Relaxed structures from a DFT study of an adlayer of CH3 on Al/Ir-terminated IrAl(110)

They can include metastable forms and reference structures, such as a clean host or a free molecule. Learned potentials proposed many of the starting structures, and made any amorphous part.

A slab (Al32CH3Ir32), relaxed in rev-vdW-DF2 with the first 32 atoms held:
68
Lattice="10.4141 0 0 -3.4714 9.8185 0 0 0 22.5" pbc="T T F"
Ir 0.868 1.227 6
Al 3.471 1.227 6
Ir 6.075 1.227 6
Al 8.678 1.227 6
Al 0 3.682 6
Ir 2.603 3.682 6
Al 5.207 3.682 6
Ir 7.81 3.682 6
Ir -0.868 6.136 6
Al 1.736 6.136 6
Ir 4.339 6.136 6
Al 6.943 6.136 6
Al -1.736 8.591 6
Ir 0.868 8.591 6
Al 3.471 8.591 6
Ir 6.075 8.591 6
Al 0 0 8.126
Ir 2.603 0 8.126
Al 5.207 0 8.126
Ir 7.81 0 8.126
Ir -0.868 2.455 8.126
Al 1.736 2.455 8.126
Ir 4.339 2.455 8.126
Al 6.943 2.455 8.126
Al -1.736 4.909 8.126
Ir 0.868 4.909 8.126
Al 3.471 4.909 8.126
Ir 6.075 4.909 8.126
Ir -2.603 7.364 8.126
Al 0 7.364 8.126
Ir 2.603 7.364 8.126
Al 5.207 7.364 8.126
Ir 0.867 1.229 10.199
Ir 6.108 1.204 10.205
Ir 2.607 3.679 10.194
Ir 7.812 3.683 10.199
Ir -0.872 6.139 10.194
Ir 4.337 6.136 10.199
Ir 0.867 8.59 10.199
Ir 6.044 8.613 10.204
Al 3.478 1.226 10.272
Al 8.684 1.236 10.309
Al 0.006 3.69 10.269
Al 5.21 3.676 10.272
Al 1.729 6.128 10.269
Al 6.94 6.143 10.272
Al -1.742 8.592 10.272
Al 3.465 8.583 10.309
Ir 2.602 0.001 12.278
Ir -0.841 2.498 12.281
Ir 4.345 2.451 12.269
Ir 0.866 4.91 12.282
Ir 6.074 4.911 12.278
Ir 2.571 7.323 12.281
Ir 7.797 7.374 12.269
Ir 7.804 0.004 12.417
Al 0.004 0.01 12.476
Al 1.754 2.467 12.534
Al 6.944 2.465 12.48
Al -1.734 4.936 12.534
Al 3.466 4.887 12.533
Al -0.025 7.354 12.534
Al 5.199 7.357 12.477
Al 1.727 9.814 12.482
C 4.426 9.753 14.592
H 7.924 0.954 14.997
H 3.546 9.229 14.985
H 5.32 9.227 14.954

A slab (Al32CH3Ir32), relaxed in rev-vdW-DF2 with the first 32 atoms held:
68
Lattice="10.4141 0 0 -3.4714 9.8185 0 0 0 22.5" pbc="T T F"
Ir 0.868 1.227 6
Al 3.471 1.227 6
Ir 6.075 1.227 6
Al 8.678 1.227 6
Al 0 3.682 6
Ir 2.603 3.682 6
Al 5.207 3.682 6
Ir 7.81 3.682 6
Ir -0.868 6.136 6
Al 1.736 6.136 6
Ir 4.339 6.136 6
Al 6.943 6.136 6
Al -1.736 8.591 6
Ir 0.868 8.591 6
Al 3.471 8.591 6
Ir 6.075 8.591 6
Al 0 0 8.126
Ir 2.603 0 8.126
Al 5.207 0 8.126
Ir 7.81 0 8.126
Ir -0.868 2.455 8.126
Al 1.736 2.455 8.126
Ir 4.339 2.455 8.126
Al 6.943 2.455 8.126
Al -1.736 4.909 8.126
Ir 0.868 4.909 8.126
Al 3.471 4.909 8.126
Ir 6.075 4.909 8.126
Ir -2.603 7.364 8.126
Al 0 7.364 8.126
Ir 2.603 7.364 8.126
Al 5.207 7.364 8.126
Ir 0.871 1.225 10.194
Ir 6.076 1.228 10.2
Ir 2.601 3.682 10.199
Ir 7.807 3.684 10.194
Ir -0.869 6.135 10.2
Ir 4.308 6.158 10.204
Ir 0.901 8.568 10.205
Ir 6.074 8.593 10.199
Al 3.474 1.221 10.272
Al 8.684 1.236 10.269
Al -0.006 3.674 10.269
Al 5.205 3.688 10.272
Al 1.729 6.128 10.309
Al 6.936 6.137 10.272
Al -1.729 8.59 10.272
Al 3.477 8.6 10.309
Ir 7.838 0.043 12.281
Ir 4.338 2.456 12.278
Ir 9.544 2.456 12.282
Ir 0.836 4.869 12.281
Ir 6.061 4.919 12.269
Ir 7.809 7.364 12.278
Ir -0.862 9.815 12.269
Ir 2.598 7.368 12.417
Al 0.019 0.012 12.533
Al 5.208 0.01 12.48
Al 1.73 2.433 12.533
Al 6.944 2.481 12.534
Al 3.464 4.902 12.477
Al 8.654 4.899 12.534
Al -0.008 7.36 12.482
Al 5.212 7.374 12.476
C 2.699 7.301 14.59
H 3.573 6.742 14.951
H 1.802 6.813 14.989
H 2.768 8.32 14.992

A slab (Al32CH3Ir32), relaxed in rev-vdW-DF2 with the first 32 atoms held:
68
Lattice="10.4141 0 0 -3.4714 9.8185 0 0 0 22.5" pbc="T T F"
Ir 0.868 1.227 6
Al 3.471 1.227 6
Ir 6.075 1.227 6
Al 8.678 1.227 6
Al 0 3.682 6
Ir 2.603 3.682 6
Al 5.207 3.682 6
Ir 7.81 3.682 6
Ir -0.868 6.136 6
Al 1.736 6.136 6
Ir 4.339 6.136 6
Al 6.943 6.136 6
Al -1.736 8.591 6
Ir 0.868 8.591 6
Al 3.471 8.591 6
Ir 6.075 8.591 6
Al 0 0 8.126
Ir 2.603 0 8.126
Al 5.207 0 8.126
Ir 7.81 0 8.126
Ir -0.868 2.455 8.126
Al 1.736 2.455 8.126
Ir 4.339 2.455 8.126
Al 6.943 2.455 8.126
Al -1.736 4.909 8.126
Ir 0.868 4.909 8.126
Al 3.471 4.909 8.126
Ir 6.075 4.909 8.126
Ir -2.603 7.364 8.126
Al 0 7.364 8.126
Ir 2.603 7.364 8.126
Al 5.207 7.364 8.126
Ir 0.867 1.226 10.199
Ir 6.071 1.23 10.194
Ir 2.57 3.706 10.205
Ir 7.811 3.68 10.199
Ir -0.837 6.115 10.204
Ir 4.34 6.138 10.199
Ir 0.87 8.592 10.199
Ir 6.079 8.589 10.194
Al 3.468 1.234 10.272
Al 8.673 1.219 10.269
Al -0.006 3.673 10.309
Al 5.2 3.683 10.272
Al 1.742 6.145 10.309
Al 6.949 6.136 10.272
Al -1.733 8.585 10.272
Al 3.478 8.6 10.269
Ir 9.519 2.411 12.281
Ir 4.334 2.459 12.269
Ir 6.077 4.909 12.278
Ir -2.59 7.354 12.269
Ir 2.636 7.404 12.281
Ir -0.867 9.817 12.278
Ir 4.341 9.817 12.282
Ir 0.874 4.906 12.417
Al 5.213 0.022 12.533
Al 1.735 2.445 12.481
Al 6.924 2.442 12.533
Al 3.48 4.914 12.481
Al 8.674 4.899 12.476
Al 0.008 7.371 12.476
Al 5.231 7.374 12.534
Al 6.941 9.792 12.534
C 0.769 4.983 14.591
H -0.091 5.565 14.948
H 0.675 3.967 14.994
H 1.678 5.45 14.991

A slab (Al32C4H12Ir32), relaxed in rev-vdW-DF2 with the first 32 atoms held:
80
Lattice="10.4141 0 0 -3.4714 9.8185 0 0 0 22.5" pbc="T T F"
Ir 0.868 1.227 6
Al 3.471 1.227 6
Ir 6.075 1.227 6
Al 8.678 1.227 6
Al 0 3.682 6
Ir 2.603 3.682 6
Al 5.207 3.682 6
Ir 7.81 3.682 6
Ir -0.868 6.136 6
Al 1.736 6.136 6
Ir 4.339 6.136 6
Al 6.943 6.136 6
Al -1.736 8.591 6
Ir 0.868 8.591 6
Al 3.471 8.591 6
Ir 6.075 8.591 6
Al 0 0 8.126
Ir 2.603 0 8.126
Al 5.207 0 8.126
Ir 7.81 0 8.126
Ir -0.868 2.455 8.126
Al 1.736 2.455 8.126
Ir 4.339 2.455 8.126
Al 6.943 2.455 8.126
Al -1.736 4.909 8.126
Ir 0.868 4.909 8.126
Al 3.471 4.909 8.126
Ir 6.075 4.909 8.126
Ir -2.603 7.364 8.126
Al 0 7.364 8.126
Ir 2.603 7.364 8.126
Al 5.207 7.364 8.126
Ir 0.867 1.228 10.203
Ir 6.083 1.222 10.21
Ir 2.611 3.676 10.21
Ir 7.81 3.683 10.203
Ir -0.86 6.131 10.21
Ir 4.338 6.137 10.203
Ir 0.867 8.592 10.203
Ir 6.082 8.586 10.21
Al 3.475 1.228 10.286
Al 8.679 1.224 10.286
Al 0.003 3.682 10.286
Al 5.208 3.679 10.286
Al 1.736 6.133 10.286
Al 6.946 6.137 10.286
Al -1.735 8.588 10.286
Al 3.475 8.591 10.286
Ir 2.598 0.005 12.283
Ir 9.539 2.458 12.283
Ir 6.07 4.915 12.283
Ir 2.597 7.367 12.283
Al 5.203 0.015 12.446
Ir 7.79 0.011 12.393
Al 10.398 -0.001 12.446
Al 1.733 2.469 12.446
Ir 4.322 2.47 12.393
Al 6.928 2.453 12.445
Al -1.74 4.925 12.446
Ir 0.847 4.92 12.393
Al 3.455 4.908 12.446
Al -0.015 7.362 12.445
Al 5.204 7.378 12.446
Ir 7.793 7.38 12.393
C 4.5 2.357 14.567
C 1.014 4.792 14.567
C -2.442 7.266 14.567
C 4.485 9.701 14.567
H 5.335 1.728 14.909
H 1.887 4.217 14.909
H -1.606 6.637 14.909
H 5.358 9.125 14.909
H 8.043 0.893 14.986
H 3.577 1.937 14.986
H 4.657 3.364 14.975
H 0.118 4.307 14.975
H 1.101 5.803 14.986
H 7.05 6.845 14.986
H -2.285 8.273 14.975
H 3.589 9.216 14.975

A slab (Al32C4H12Ir32), relaxed in rev-vdW-DF2 with the first 32 atoms held:
80
Lattice="10.4141 0 0 -3.4714 9.8185 0 0 0 22.5" pbc="T T F"
Ir 0.868 1.227 6
Al 3.471 1.227 6
Ir 6.075 1.227 6
Al 8.678 1.227 6
Al 0 3.682 6
Ir 2.603 3.682 6
Al 5.207 3.682 6
Ir 7.81 3.682 6
Ir -0.868 6.136 6
Al 1.736 6.136 6
Ir 4.339 6.136 6
Al 6.943 6.136 6
Al -1.736 8.591 6
Ir 0.868 8.591 6
Al 3.471 8.591 6
Ir 6.075 8.591 6
Al 0 0 8.126
Ir 2.603 0 8.126
Al 5.207 0 8.126
Ir 7.81 0 8.126
Ir -0.868 2.455 8.126
Al 1.736 2.455 8.126
Ir 4.339 2.455 8.126
Al 6.943 2.455 8.126
Al -1.736 4.909 8.126
Ir 0.868 4.909 8.126
Al 3.471 4.909 8.126
Ir 6.075 4.909 8.126
Ir -2.603 7.364 8.126
Al 0 7.364 8.126
Ir 2.603 7.364 8.126
Al 5.207 7.364 8.126
Ir 0.895 1.203 10.211
Ir 6.034 1.257 10.202
Ir 2.594 3.69 10.209
Ir 7.807 3.679 10.196
Ir -0.863 6.133 10.207
Ir 4.341 6.142 10.193
Ir 0.849 8.608 10.206
Ir 6.107 8.566 10.202
Al 3.461 1.234 10.335
Al 8.674 1.213 10.259
Al -0.003 3.67 10.296
Al 5.2 3.69 10.278
Al 1.738 6.149 10.295
Al 6.946 6.129 10.278
Al -1.733 8.59 10.335
Al 3.476 8.608 10.257
Ir 7.803 0.004 12.267
Ir 9.515 2.418 12.276
Ir 6.062 4.914 12.264
Ir 2.605 7.429 12.271
Ir 2.579 0.016 12.43
Al 1.717 2.461 12.43
Ir 4.348 2.52 12.404
Ir 0.86 4.92 12.401
Al 8.68 4.883 12.435
Al 3.452 4.953 12.426
Ir 7.782 7.303 12.403
Al -0.009 7.367 12.42
Al 5.213 0.043 12.471
Al 6.936 2.439 12.496
Al 5.192 7.394 12.489
Al 6.917 9.792 12.488
C -0.388 9.473 14.512
C 4.254 2.768 14.563
C 0.915 4.89 14.575
C 7.689 7.139 14.57
H 4.025 0.117 14.841
H -0.354 8.416 14.814
H 4.425 3.802 14.894
H 6.854 6.509 14.903
H 5.039 2.151 15.023
H 3.286 2.429 14.955
H 1.676 4.195 14.957
H -0.054 4.569 14.979
H 1.156 5.889 14.961
H -1.801 6.696 14.971
H -2.84 8.139 15.007
H 2.269 0.126 15.083

A slab (Al32C4H12Ir32), relaxed in rev-vdW-DF2 with the first 32 atoms held:
80
Lattice="10.4141 0 0 -3.4714 9.8185 0 0 0 22.5" pbc="T T F"
Ir 0.868 1.227 6
Al 3.471 1.227 6
Ir 6.075 1.227 6
Al 8.678 1.227 6
Al 0 3.682 6
Ir 2.603 3.682 6
Al 5.207 3.682 6
Ir 7.81 3.682 6
Ir -0.868 6.136 6
Al 1.736 6.136 6
Ir 4.339 6.136 6
Al 6.943 6.136 6
Al -1.736 8.591 6
Ir 0.868 8.591 6
Al 3.471 8.591 6
Ir 6.075 8.591 6
Al 0 0 8.126
Ir 2.603 0 8.126
Al 5.207 0 8.126
Ir 7.81 0 8.126
Ir -0.868 2.455 8.126
Al 1.736 2.455 8.126
Ir 4.339 2.455 8.126
Al 6.943 2.455 8.126
Al -1.736 4.909 8.126
Ir 0.868 4.909 8.126
Al 3.471 4.909 8.126
Ir 6.075 4.909 8.126
Ir -2.603 7.364 8.126
Al 0 7.364 8.126
Ir 2.603 7.364 8.126
Al 5.207 7.364 8.126
Ir 0.868 1.227 10.193
Ir 6.075 1.227 10.211
Al 0 3.682 10.25
Ir 2.638 3.65 10.203
Ir 7.776 3.713 10.203
Ir -0.868 6.136 10.193
Ir 4.339 6.136 10.211
Al -1.736 8.591 10.25
Ir 0.902 8.559 10.203
Ir 6.041 8.623 10.203
Al 3.472 1.204 10.296
Al 8.678 1.251 10.296
Al 5.207 3.682 10.335
Al 1.736 6.113 10.296
Al 6.942 6.16 10.296
Al 3.471 8.591 10.335
Ir -0.849 2.508 12.268
Ir 0.849 4.856 12.268
Ir -2.584 7.417 12.268
Ir -0.887 9.765 12.268
Ir 7.824 0.052 12.42
Ir 4.326 2.402 12.42
Al 6.951 2.487 12.422
Al 3.463 4.877 12.422
Ir 6.088 4.961 12.42
Ir 2.59 7.312 12.42
Al 5.215 7.396 12.422
Al 1.727 9.786 12.422
Al 0.002 0.031 12.501
Al 1.733 2.424 12.5
Al -1.734 4.94 12.5
Al -0.002 7.333 12.501
C 7.802 0.211 14.582
C 4.341 2.246 14.582
C 6.074 5.117 14.583
C 2.615 7.152 14.582
H 8.36 1.091 14.927
H 3.711 1.416 14.928
H 6.704 5.947 14.929
H 2.056 6.272 14.927
H 6.775 0.275 14.971
H 5.358 2.09 14.969
H 3.961 3.179 15.018
H 6.453 4.184 15.018
H 5.056 5.273 14.969
H 3.641 7.087 14.97
H 2.153 8.047 15.019
H 4.793 9.134 15.018

A slab (Al32C4H12Ir32), relaxed in rev-vdW-DF2 with the first 32 atoms held:
80
Lattice="10.4141 0 0 -3.4714 9.8185 0 0 0 22.5" pbc="T T F"
Ir 0.868 1.227 6
Al 3.471 1.227 6
Ir 6.075 1.227 6
Al 8.678 1.227 6
Al 0 3.682 6
Ir 2.603 3.682 6
Al 5.207 3.682 6
Ir 7.81 3.682 6
Ir -0.868 6.136 6
Al 1.736 6.136 6
Ir 4.339 6.136 6
Al 6.943 6.136 6
Al -1.736 8.591 6
Ir 0.868 8.591 6
Al 3.471 8.591 6
Ir 6.075 8.591 6
Al 0 0 8.126
Ir 2.603 0 8.126
Al 5.207 0 8.126
Ir 7.81 0 8.126
Ir -0.868 2.455 8.126
Al 1.736 2.455 8.126
Ir 4.339 2.455 8.126
Al 6.943 2.455 8.126
Al -1.736 4.909 8.126
Ir 0.868 4.909 8.126
Al 3.471 4.909 8.126
Ir 6.075 4.909 8.126
Ir -2.603 7.364 8.126
Al 0 7.364 8.126
Ir 2.603 7.364 8.126
Al 5.207 7.364 8.126
Ir 0.837 1.244 10.206
Ir 6.038 1.25 10.202
Ir 2.595 3.69 10.21
Ir 7.837 3.658 10.206
Ir -0.857 6.131 10.21
Ir 4.343 6.139 10.197
Ir 0.869 8.596 10.197
Al 3.477 8.6 10.25
Ir 6.109 8.565 10.202
Al 3.458 1.231 10.291
Al 8.665 1.208 10.296
Al -0.001 3.68 10.335
Al 5.206 3.687 10.288
Al 1.743 6.147 10.291
Al 6.951 6.125 10.291
Al -1.73 8.592 10.288
Ir 2.589 0.007 12.278
Ir 6.084 4.9 12.279
Ir 2.633 7.407 12.274
Ir 4.308 9.776 12.264
Al 6.925 2.425 12.449
Ir 9.512 2.411 12.435
Al 1.721 2.464 12.421
Ir 4.324 2.466 12.406
Al -1.724 4.9 12.422
Ir 0.895 4.948 12.41
Al 3.481 4.933 12.438
Ir -2.59 7.356 12.405
Al 0.018 7.381 12.438
Al 6.919 9.793 12.448
Al 5.203 0.014 12.504
Al 5.22 7.366 12.504
C 9.466 2.286 14.601
C 4.213 2.541 14.581
C 0.962 5.042 14.574
C -2.465 7.27 14.58
H 8.889 1.415 14.938
H 3.506 3.303 14.939
H 1.534 5.912 14.92
H -1.555 6.763 14.932
H 3.888 1.569 14.974
H 0.069 2.209 15.008
H 5.197 2.786 14.998
H 9.006 3.19 15.021
H 1.427 4.136 14.988
H -0.053 5.102 14.99
H 7.086 6.726 14.983
H -2.454 8.286 14.992

A slab (Al32C6H18Ir32), relaxed in rev-vdW-DF2 with the first 32 atoms held:
88
Lattice="10.4141 0 0 -3.4714 9.8185 0 0 0 22.5" pbc="T T F"
Ir 0.868 1.227 6
Al 3.471 1.227 6
Ir 6.075 1.227 6
Al 8.678 1.227 6
Al 0 3.682 6
Ir 2.603 3.682 6
Al 5.207 3.682 6
Ir 7.81 3.682 6
Ir -0.868 6.136 6
Al 1.736 6.136 6
Ir 4.339 6.136 6
Al 6.943 6.136 6
Al -1.736 8.591 6
Ir 0.868 8.591 6
Al 3.471 8.591 6
Ir 6.075 8.591 6
Al 0 0 8.126
Ir 2.603 0 8.126
Al 5.207 0 8.126
Ir 7.81 0 8.126
Ir -0.868 2.455 8.126
Al 1.736 2.455 8.126
Ir 4.339 2.455 8.126
Al 6.943 2.455 8.126
Al -1.736 4.909 8.126
Ir 0.868 4.909 8.126
Al 3.471 4.909 8.126
Ir 6.075 4.909 8.126
Ir -2.603 7.364 8.126
Al 0 7.364 8.126
Ir 2.603 7.364 8.126
Al 5.207 7.364 8.126
Ir 0.903 1.202 10.206
Ir 6.068 1.237 10.209
Ir 2.593 3.689 10.21
Ir 7.809 3.683 10.189
Ir -0.881 6.14 10.209
Ir 4.304 6.161 10.202
Ir 0.877 8.585 10.214
Ir 6.063 8.599 10.209
Al 3.476 1.228 10.324
Al 8.684 1.23 10.271
Al -0.001 3.675 10.272
Al 5.2 3.693 10.273
Al 1.722 6.136 10.328
Al 6.93 6.14 10.272
Al -1.735 8.587 10.324
Al 3.466 8.603 10.328
Ir -0.866 2.453 12.255
Ir 6.049 4.928 12.257
Al 5.225 0.022 12.409
Ir 7.86 0.054 12.404
Al 1.751 2.439 12.435
Ir 4.379 2.498 12.398
Al 6.947 2.477 12.436
Ir 0.833 4.844 12.404
Al 3.445 4.917 12.423
Al 8.659 4.898 12.437
Al -0.016 7.339 12.409
Ir 7.783 7.312 12.397
Ir 2.583 7.378 12.442
Al 5.191 7.386 12.422
Al -3.451 9.81 12.434
Ir -0.864 9.816 12.427
C -0.458 9.53 14.537
C 7.822 0.356 14.559
C 4.275 2.771 14.556
C 0.521 4.791 14.558
C 2.683 7.302 14.6
C 7.462 7.345 14.551
H 3.987 0.099 14.864
H 8.208 1.339 14.864
H 3.279 2.524 14.949
H 4.538 3.789 14.878
H -0.284 4.108 14.862
H 6.572 6.785 14.871
H 7.389 8.371 14.939
H -0.536 8.485 14.868
H 6.81 0.237 14.968
H 4.999 2.09 15.024
H 1.447 4.431 15.03
H 0.304 5.789 14.963
H 2.605 6.273 14.966
H -2.086 6.866 15.029
H 3.617 7.737 14.969
H 1.851 7.875 15.038
H 4.993 9.414 15.026
H 2.241 0.281 15.075

A slab (Al32C6H18Ir32), relaxed in rev-vdW-DF2 with the first 32 atoms held:
88
Lattice="10.4141 0 0 -3.4714 9.8185 0 0 0 22.5" pbc="T T F"
Ir 0.868 1.227 6
Al 3.471 1.227 6
Ir 6.075 1.227 6
Al 8.678 1.227 6
Al 0 3.682 6
Ir 2.603 3.682 6
Al 5.207 3.682 6
Ir 7.81 3.682 6
Ir -0.868 6.136 6
Al 1.736 6.136 6
Ir 4.339 6.136 6
Al 6.943 6.136 6
Al -1.736 8.591 6
Ir 0.868 8.591 6
Al 3.471 8.591 6
Ir 6.075 8.591 6
Al 0 0 8.126
Ir 2.603 0 8.126
Al 5.207 0 8.126
Ir 7.81 0 8.126
Ir -0.868 2.455 8.126
Al 1.736 2.455 8.126
Ir 4.339 2.455 8.126
Al 6.943 2.455 8.126
Al -1.736 4.909 8.126
Ir 0.868 4.909 8.126
Al 3.471 4.909 8.126
Ir 6.075 4.909 8.126
Ir -2.603 7.364 8.126
Al 0 7.364 8.126
Ir 2.603 7.364 8.126
Al 5.207 7.364 8.126
Ir 0.903 1.203 10.206
Ir 6.069 1.236 10.209
Ir 2.594 3.688 10.21
Ir 7.809 3.683 10.188
Ir -0.878 6.139 10.209
Ir 4.306 6.16 10.201
Ir 0.878 8.584 10.214
Ir 6.066 8.598 10.209
Al 3.475 1.226 10.324
Al 8.685 1.23 10.272
Al 0 3.675 10.272
Al 5.201 3.693 10.273
Al 1.724 6.137 10.328
Al 6.931 6.138 10.273
Al -1.734 8.588 10.324
Al 3.467 8.602 10.328
Ir -0.867 2.454 12.256
Ir 6.047 4.929 12.258
Ir 2.604 -0.001 12.426
Al 5.223 0.024 12.41
Ir 7.856 0.056 12.404
Al 1.749 2.44 12.435
Ir 4.375 2.5 12.399
Al 6.945 2.478 12.435
Ir 0.83 4.848 12.404
Al 3.443 4.918 12.422
Al 8.657 4.899 12.435
Al -0.017 7.341 12.41
Ir 7.779 7.315 12.399
Ir 2.58 7.38 12.44
Al 5.189 7.387 12.421
Al -3.454 9.811 12.435
C -0.428 9.507 14.527
C 7.844 0.336 14.562
C 4.299 2.752 14.56
C 0.556 4.769 14.562
C 2.724 7.279 14.595
C 7.517 7.302 14.559
H 4.013 0.091 14.851
H 8.217 1.323 14.87
H 4.554 3.77 14.884
H -0.251 4.089 14.868
H 6.644 6.72 14.884
H -0.481 8.458 14.851
H 6.836 0.198 14.976
H 5.035 2.075 15.019
H 3.309 2.492 14.958
H 1.485 4.399 15.021
H 0.35 5.765 14.975
H 2.637 6.249 14.957
H -2.013 6.837 15.018
H 3.67 7.697 14.956
H 1.907 7.862 15.047
H 7.429 8.323 14.957
H 5.03 9.401 15.02
H 2.265 0.236 15.078

A slab (Al32C6H18Ir32), relaxed in rev-vdW-DF2 with the first 32 atoms held:
88
Lattice="10.4141 0 0 -3.4714 9.8185 0 0 0 22.5" pbc="T T F"
Ir 0.868 1.227 6
Al 3.471 1.227 6
Ir 6.075 1.227 6
Al 8.678 1.227 6
Al 0 3.682 6
Ir 2.603 3.682 6
Al 5.207 3.682 6
Ir 7.81 3.682 6
Ir -0.868 6.136 6
Al 1.736 6.136 6
Ir 4.339 6.136 6
Al 6.943 6.136 6
Al -1.736 8.591 6
Ir 0.868 8.591 6
Al 3.471 8.591 6
Ir 6.075 8.591 6
Al 0 0 8.126
Ir 2.603 0 8.126
Al 5.207 0 8.126
Ir 7.81 0 8.126
Ir -0.868 2.455 8.126
Al 1.736 2.455 8.126
Ir 4.339 2.455 8.126
Al 6.943 2.455 8.126
Al -1.736 4.909 8.126
Ir 0.868 4.909 8.126
Al 3.471 4.909 8.126
Ir 6.075 4.909 8.126
Ir -2.603 7.364 8.126
Al 0 7.364 8.126
Ir 2.603 7.364 8.126
Al 5.207 7.364 8.126
Ir 0.899 1.201 10.199
Ir 6.077 1.229 10.211
Ir 2.621 3.666 10.211
Ir 7.777 3.711 10.203
Ir -0.835 6.108 10.203
Ir 4.322 6.152 10.211
Ir 0.866 8.588 10.211
Ir 6.044 8.617 10.199
Al 3.478 1.219 10.324
Al 8.679 1.244 10.274
Al 0.003 3.67 10.273
Al 5.207 3.693 10.324
Al 1.735 6.124 10.324
Al 6.94 6.149 10.273
Al -1.736 8.574 10.274
Al 3.465 8.6 10.324
Ir -0.858 2.455 12.251
Ir 7.799 7.365 12.251
Al -0.001 0.001 12.443
Al 5.206 0 12.396
Ir 7.834 0.069 12.414
Al 1.744 2.421 12.427
Ir 4.334 2.464 12.419
Al 6.944 2.498 12.424
Ir 0.835 4.852 12.405
Al 3.471 4.91 12.407
Ir 6.106 4.968 12.406
Al -0.003 7.322 12.425
Ir 2.607 7.355 12.419
Al 5.197 7.399 12.426
Ir -0.893 9.751 12.414
Al -1.737 4.91 12.47
C 1.136 4.421 14.523
C 5.824 5.383 14.528
C 7.897 0.287 14.574
C 4.597 2.297 14.561
C 2.356 7.512 14.564
C -0.948 9.525 14.574
H 0.998 3.369 14.818
H 5.98 6.433 14.826
H 8.686 0.981 14.894
H 4.613 1.258 14.912
H 5.508 2.796 14.913
H 2.119 4.75 14.889
H 4.838 5.067 14.896
H 1.447 7.009 14.916
H 2.337 8.55 14.917
H -1.739 8.834 14.894
H 2.341 0.688 15.029
H 6.944 0.665 14.97
H 3.74 2.788 15.046
H 3.216 7.021 15.044
H 0.005 9.141 14.967
H 4.614 9.123 15.026
H 6.587 4.795 15.058
H 0.366 4.994 15.059

A slab (Al32C6H18Ir32), relaxed in rev-vdW-DF2 with the first 32 atoms held:
88
Lattice="10.4141 0 0 -3.4714 9.8185 0 0 0 22.5" pbc="T T F"
Ir 0.868 1.227 6
Al 3.471 1.227 6
Ir 6.075 1.227 6
Al 8.678 1.227 6
Al 0 3.682 6
Ir 2.603 3.682 6
Al 5.207 3.682 6
Ir 7.81 3.682 6
Ir -0.868 6.136 6
Al 1.736 6.136 6
Ir 4.339 6.136 6
Al 6.943 6.136 6
Al -1.736 8.591 6
Ir 0.868 8.591 6
Al 3.471 8.591 6
Ir 6.075 8.591 6
Al 0 0 8.126
Ir 2.603 0 8.126
Al 5.207 0 8.126
Ir 7.81 0 8.126
Ir -0.868 2.455 8.126
Al 1.736 2.455 8.126
Ir 4.339 2.455 8.126
Al 6.943 2.455 8.126
Al -1.736 4.909 8.126
Ir 0.868 4.909 8.126
Al 3.471 4.909 8.126
Ir 6.075 4.909 8.126
Ir -2.603 7.364 8.126
Al 0 7.364 8.126
Ir 2.603 7.364 8.126
Al 5.207 7.364 8.126
Ir 0.854 1.233 10.211
Ir 6.065 1.231 10.211
Ir 2.615 3.678 10.213
Ir 7.821 3.678 10.213
Ir -0.834 6.117 10.2
Ir 4.373 6.117 10.2
Ir 0.829 8.614 10.201
Ir 6.036 8.614 10.2
Al 3.458 1.227 10.323
Al 8.665 1.227 10.324
Al 0.01 3.683 10.326
Al 5.217 3.682 10.326
Al 1.75 6.141 10.274
Al 6.957 6.142 10.274
Al -1.751 8.588 10.272
Al 3.456 8.588 10.272
Ir -2.603 7.367 12.251
Ir 2.604 7.365 12.251
Al 1.739 2.461 12.404
Ir 4.335 2.451 12.422
Al 6.946 2.459 12.404
Ir 9.544 2.452 12.424
Al -1.694 4.919 12.429
Al 3.513 4.917 12.429
Ir 0.927 4.959 12.414
Ir 6.134 4.956 12.414
Ir -0.916 9.769 12.405
Al 1.697 9.807 12.419
Ir 4.289 9.768 12.409
Al 6.905 9.808 12.42
Al -0.004 7.362 12.454
Al 5.204 7.361 12.452
C 7.323 0.009 14.541
C 2.069 0.063 14.526
C 4.51 2.314 14.573
C -0.732 2.35 14.579
C 1.109 5.112 14.576
C 6.306 5.105 14.576
H 2.969 9.242 14.841
H -2.325 9.361 14.823
H 7.203 1.031 14.922
H 2.012 1.094 14.899
H 4.34 1.295 14.936
H 9.509 1.334 14.949
H 0.24 2.696 14.945
H 5.487 2.654 14.935
H 1.549 6.069 14.887
H 6.728 6.068 14.892
H 3.75 2.964 15.034
H 8.916 3.003 15.026
H 1.746 4.31 14.98
H 6.955 4.313 14.98
H 0.116 5.016 15.032
H 5.313 4.99 15.029
H -0.578 9.376 15.048
H 4.716 9.375 15.046
